Relaxed structures: P6/mmm ThNi2(10-10) on Pm-3m SrTiO3(100)

1 cell of ThNi2(10-10) on 1 of SrTiO3(100), with [1-210] along [010]; the film is strained by +3.8% and −4.0% in the plane and +0.7% along its normal. The learned potential PET-MAD placed the film on the substrate, for up to three pairs of terminations. DFT then relaxed up to 6 Å on each side of the interface, with the rest of the substrate held and the rest of the film rigid, and the same atoms of each slab alone.

The interface (8 Ni, 15 O, 5 Sr, 4 Th and 5 Ti atoms), relaxed in r2SCAN+rVV10:
37
Lattice="3.902 0 0 0 3.902 0 0 0 46.08" pbc="T T F"
O 1.948 1.948 7
Sr 0.004 0.002 7.209
O 3.901 1.949 8.946
Ti 1.952 1.952 8.901
O 1.95 3.9 8.945
O 1.95 1.949 10.912
Sr 0.002 0.001 10.954
O 1.951 0 12.847
O 0 1.951 12.847
Ti 1.951 1.951 12.847
Sr 0 0 14.798
O 1.951 1.951 14.798
O 1.951 0 16.749
O 0 1.951 16.749
Ti 1.951 1.951 16.749
Sr 0 0 18.7
O 1.951 1.951 18.7
Ti 1.952 1.951 20.627
O 1.952 0 20.676
O 0.001 1.95 20.677
Sr 0.001 3.902 22.5
O 1.952 1.95 22.639
Ti 1.954 1.95 24.554
O 0.002 1.949 24.668
O 1.954 3.901 24.67
Th 0.003 3.901 26.461
Ni 1.956 1.951 27.391
Ni 0.005 1.959 28.763
Th 1.962 0.022 29.956
Ni 0.016 1.98 31.092
Ni 1.967 1.983 32.372
Th 0.012 0.032 33.531
Ni 1.959 1.979 34.669
Ni 0.007 1.981 35.815
Th 1.958 0.029 37.181
Ni 0.005 1.977 38.099
Ni 1.955 1.98 39.195

The strained slab of P6/mmm ThNi2(10-10) alone (8 Ni and 4 Th atoms), relaxed in r2SCAN+rVV10:
12
Lattice="3.902 0 0 0 3.902 0 0 0 25.6" pbc="T T F"
Th 0.027 0.028 6.56
Ni 1.978 1.979 7.006
Ni 0.027 1.979 8.572
Th 1.978 0.026 9.789
Ni 0.027 1.976 10.944
Ni 1.978 1.976 12.213
Th 0.023 0.024 13.372
Ni 1.971 1.972 14.51
Ni 0.019 1.974 15.656
Th 1.969 0.021 17.022
Ni 0.017 1.97 17.939
Ni 1.967 1.972 19.036

The interface (8 Ni, 15 O, 5 Sr, 4 Th and 5 Ti atoms), relaxed in r2SCAN+rVV10:
37
Lattice="3.902 0 0 0 3.902 0 0 0 46.08" pbc="T T F"
O 1.948 1.948 6.978
Sr 0.004 0.002 7.186
O 3.901 1.949 8.924
Ti 1.952 1.952 8.878
O 1.95 3.9 8.923
Sr 0.002 0.001 10.931
O 1.95 1.949 10.889
O 1.951 0 12.824
O 0 1.951 12.824
Ti 1.951 1.951 12.824
Sr 0 0 14.775
O 1.951 1.951 14.775
O 1.951 0 16.726
O 0 1.951 16.726
Ti 1.951 1.951 16.726
Sr 0 0 18.677
O 1.951 1.951 18.677
O 0 1.952 20.622
Ti 1.952 1.95 20.607
O 1.951 0.001 20.656
Sr 0.001 0 22.559
O 1.952 1.952 22.586
O 0.001 1.952 24.403
Ti 1.952 1.951 24.496
O 1.954 0.001 24.816
Ni 0.002 1.952 26.275
Th 1.956 0.001 27.275
Ni 0.009 1.952 28.541
Ni 1.96 1.954 29.814
Th 0.011 0.003 30.939
Ni 1.963 1.955 32.14
Ni 0.013 1.957 33.367
Th 1.947 0.004 34.505
Ni 0 1.951 35.694
Ni 1.95 1.952 36.907
Th 3.88 3.897 38.097
Ni 1.905 1.931 39.161

The strained slab of P6/mmm ThNi2(10-10) alone (8 Ni and 4 Th atoms), relaxed in r2SCAN+rVV10:
12
Lattice="3.902 0 0 0 3.902 0 0 0 25.92" pbc="T T F"
Ni 3.725 1.855 6.525
Th 1.884 3.866 7.612
Ni 0.002 1.942 8.77
Ni 1.955 1.94 10.007
Th 0.028 3.9 11.139
Ni 1.989 1.954 12.35
Ni 0.04 1.956 13.577
Th 1.973 0.003 14.714
Ni 0.026 1.95 15.904
Ni 1.976 1.952 17.117
Th 0.004 3.897 18.306
Ni 1.931 1.93 19.371

The interface (8 Ni, 15 O, 5 Sr, 4 Th and 5 Ti atoms), relaxed in r2SCAN+rVV10:
37
Lattice="3.902 0 0 0 3.902 0 0 0 46.08" pbc="T T F"
O 1.989 0.035 7.073
O 0.046 1.979 7.079
Ti 1.89 1.905 7.167
Sr 3.867 3.886 8.907
O 1.97 1.957 9.007
O 1.979 0.001 10.958
Ti 1.908 1.948 10.975
O 0.022 1.952 10.958
Sr 0 0 12.897
O 1.951 1.951 12.897
O 1.951 0 14.848
O 0 1.951 14.848
Ti 1.951 1.951 14.848
Sr 0 0 16.799
O 1.951 1.951 16.799
O 1.951 0 18.75
O 0 1.951 18.75
Ti 1.951 1.951 18.75
Sr 0.001 0 20.682
O 1.952 1.952 20.695
O 1.953 0.003 22.646
O 0.002 1.954 22.647
Ti 1.952 1.952 22.652
Sr 0.002 0.005 24.519
O 1.953 1.952 24.589
Ni 1.957 1.967 26.419
Ni 0.007 1.981 27.604
Th 1.966 0.031 28.611
Ni 0.023 1.988 29.881
Ni 1.974 1.991 31.08
Th 0.026 0.042 32.254
Ni 1.979 1.992 33.415
Ni 0.028 1.988 34.664
Th 1.974 0.04 35.749
Ni 0.03 2 37.015
Ni 1.98 1.986 38.445
Th 0.03 0.046 39.061

The strained slab of P6/mmm ThNi2(10-10) alone (8 Ni and 4 Th atoms), relaxed in r2SCAN+rVV10:
12
Lattice="3.902 0 0 0 3.902 0 0 0 25.6" pbc="T T F"
Ni 1.983 2.005 6.569
Ni 0.033 2.005 7.625
Th 1.986 0.055 8.536
Ni 0.039 2.008 9.914
Ni 1.99 2.007 11.071
Th 0.038 0.057 12.227
Ni 1.991 2.007 13.388
Ni 0.04 2.004 14.637
Th 1.986 0.056 15.722
Ni 0.042 2.016 16.988
Ni 1.992 2.002 18.417
Th 0.042 0.062 19.034
